Relaxed surfaces of MnFe4B2P (I4/mcm)

Miller indices refer to the conventional cell with roughly a = 5.5 Å, c = 10.2 Å. A slab's termination, or an adsorbate's site, needn't be the most stable one. Unless it was free, the lattice is the bulk crystal's, which may come from another functional.

A (102) slab with F added as an adsorbate (16 B, 1 F, 32 Fe, 8 Mn and 8 P atoms, net moment 98 μB), relaxed in r2SCAN with the first 32 atoms held:
65
Lattice="5.5156 0 0 0 15.0614 0 0 0 20.7922" pbc="T T F"
B 3.484 0.443 5.977
B 2.031 7.974 5.977
Fe 1.729 5.866 6.066
Fe 3.787 13.397 6.066
Mn 0.075 0.071 6.152
Fe 4.386 2.309 6.243
P 2.66 3.818 6.215
Mn 5.441 7.601 6.152
Fe 1.129 9.84 6.243
P 2.856 11.349 6.215
Fe 4.478 5.251 6.562
B 3.356 7.059 6.622
Fe 1.037 12.781 6.562
B 2.16 14.59 6.622
Fe 2.005 1.661 6.891
Fe 3.51 9.192 6.891
B 0.563 5.988 7.723
B 4.952 13.519 7.723
Fe 0.895 3.859 7.752
Fe 4.62 11.39 7.752
Fe 3.735 0.285 8.09
P 0.063 1.748 8.147
Fe 1.78 7.815 8.09
P 5.453 9.279 8.147
Mn 2.728 5.521 8.25
Mn 2.787 13.052 8.25
Fe 3.631 3.156 8.382
Fe 1.884 10.687 8.382
Fe 4.559 7.191 8.576
Fe 0.957 14.722 8.576
B 4.824 5.043 8.665
B 0.691 12.573 8.665
B 2.075 3.955 9.627
B 3.447 11.488 9.626
Fe 1.814 1.795 9.723
Fe 3.714 9.34 9.715
Fe 0.876 5.848 9.909
Fe 4.631 13.366 9.931
Mn 5.492 3.481 10.043
Mn 0.025 11.006 10.046
P 2.821 7.255 10.143
P 2.717 14.745 10.124
Fe 4.528 1.183 10.219
Fe 0.982 8.716 10.203
Fe 3.656 5.148 10.541
Fe 1.846 12.659 10.506
B 3.327 3.004 10.577
B 2.197 10.541 10.572
Fe 4.763 7.341 11.394
Fe 0.721 14.871 11.36
B 0.637 1.989 11.637
Fe 1.749 3.769 11.727
B 4.923 9.472 11.662
Fe 3.793 11.287 11.734
P 5.438 5.191 12.072
Fe 1.637 6.702 12.052
Mn 2.839 8.936 12.146
P 0.121 12.709 12.056
Mn 2.707 1.413 12.189
Fe 4.502 3.154 12.237
Fe 1.039 10.665 12.229
Fe 3.942 14.248 12.203
B 4.866 1.088 12.285
B 0.729 8.562 12.317
F 2.459 14.84 13.338

A (102) slab with F added as an adsorbate (16 B, 1 F, 32 Fe, 8 Mn and 8 P atoms, net moment 98.3 μB), relaxed in r2SCAN with the first 32 atoms held:
65
Lattice="5.5156 0 0 0 15.0614 0 0 0 20.7922" pbc="T T F"
B 3.484 0.443 5.977
B 2.031 7.974 5.977
Fe 1.729 5.866 6.066
Fe 3.787 13.397 6.066
Mn 0.075 0.071 6.152
Fe 4.386 2.309 6.243
P 2.66 3.818 6.215
Mn 5.441 7.601 6.152
Fe 1.129 9.84 6.243
P 2.856 11.349 6.215
Fe 4.478 5.251 6.562
B 3.356 7.059 6.622
Fe 1.037 12.781 6.562
B 2.16 14.59 6.622
Fe 2.005 1.661 6.891
Fe 3.51 9.192 6.891
B 0.563 5.988 7.723
B 4.952 13.519 7.723
Fe 0.895 3.859 7.752
Fe 4.62 11.39 7.752
Fe 3.735 0.285 8.09
P 0.063 1.748 8.147
Fe 1.78 7.815 8.09
P 5.453 9.279 8.147
Mn 2.728 5.521 8.25
Mn 2.787 13.052 8.25
Fe 3.631 3.156 8.382
Fe 1.884 10.687 8.382
Fe 4.559 7.191 8.576
Fe 0.957 14.722 8.576
B 4.824 5.043 8.665
B 0.691 12.573 8.665
B 2.064 3.956 9.624
B 3.455 11.493 9.65
Fe 1.802 1.808 9.72
Fe 3.722 9.347 9.742
Fe 0.875 5.842 9.914
Fe 4.645 13.374 9.904
Mn 5.485 3.481 10.041
P 2.805 7.258 10.14
Mn 0.034 11.026 10.087
Fe 4.535 1.193 10.202
Fe 1 8.742 10.206
P 2.7 14.785 10.151
Fe 3.644 5.139 10.542
B 2.171 10.562 10.524
Fe 1.856 12.685 10.522
B 3.319 3.012 10.571
Fe 4.74 7.325 11.374
Fe 0.755 14.882 11.399
B 4.945 9.46 11.598
B 0.599 1.949 11.664
Fe 1.718 3.756 11.726
Fe 3.764 11.307 11.779
P 0.095 12.729 12.049
Fe 3.886 14.249 12.043
P 5.412 5.189 12.073
Fe 1.629 6.678 12.059
Mn 2.681 1.408 12.156
Fe 4.488 3.14 12.225
Mn 2.845 8.905 12.188
B 4.79 1.037 12.318
B 0.682 8.508 12.294
Fe 1.019 10.653 12.307
F 2.731 10.649 13.44

A (102) slab (16 B, 32 Fe, 8 Mn and 8 P atoms, net moment 97.8 μB), relaxed in r2SCAN with the first 32 atoms held:
64
Lattice="5.5156 0 0 0 15.0614 0 0 0 20.7922" pbc="T T F"
B 3.484 0.443 5.977
B 2.031 7.974 5.977
Fe 1.729 5.866 6.066
Fe 3.787 13.397 6.066
Mn 0.075 0.071 6.152
Fe 4.386 2.309 6.243
P 2.66 3.818 6.215
Mn 5.441 7.601 6.152
Fe 1.129 9.84 6.243
P 2.856 11.349 6.215
Fe 4.478 5.251 6.562
B 3.356 7.059 6.622
Fe 1.037 12.781 6.562
B 2.16 14.59 6.622
Fe 2.005 1.661 6.891
Fe 3.51 9.192 6.891
B 0.563 5.988 7.723
B 4.952 13.519 7.723
Fe 0.895 3.859 7.752
Fe 4.62 11.39 7.752
Fe 3.735 0.285 8.09
P 0.063 1.748 8.147
Fe 1.78 7.815 8.09
P 5.453 9.279 8.147
Mn 2.728 5.521 8.25
Mn 2.787 13.052 8.25
Fe 3.631 3.156 8.382
Fe 1.884 10.687 8.382
Fe 4.559 7.191 8.576
Fe 0.957 14.722 8.576
B 4.824 5.043 8.665
B 0.691 12.573 8.665
B 2.066 3.96 9.628
B 3.449 11.491 9.628
Fe 1.8 1.811 9.716
Fe 3.714 9.341 9.717
Fe 0.874 5.846 9.91
Fe 4.64 13.377 9.915
Mn 5.487 3.481 10.047
Mn 0.029 11.011 10.045
P 2.82 7.255 10.146
P 2.694 14.785 10.147
Fe 4.537 1.189 10.202
Fe 0.978 8.718 10.202
Fe 3.652 5.143 10.541
Fe 1.861 12.674 10.541
B 3.32 3.013 10.568
B 2.194 10.543 10.569
Fe 4.763 7.34 11.4
Fe 0.751 14.87 11.398
B 0.597 1.944 11.672
Fe 1.726 3.754 11.734
B 4.918 9.473 11.67
Fe 3.792 11.28 11.731
Mn 2.682 1.401 12.138
P 5.419 5.185 12.077
Fe 1.628 6.694 12.051
Mn 2.833 8.931 12.142
P 0.095 12.715 12.079
Fe 3.89 14.229 12.056
Fe 4.481 3.14 12.229
Fe 1.031 10.668 12.228
B 4.789 1.031 12.318
B 0.727 8.559 12.318
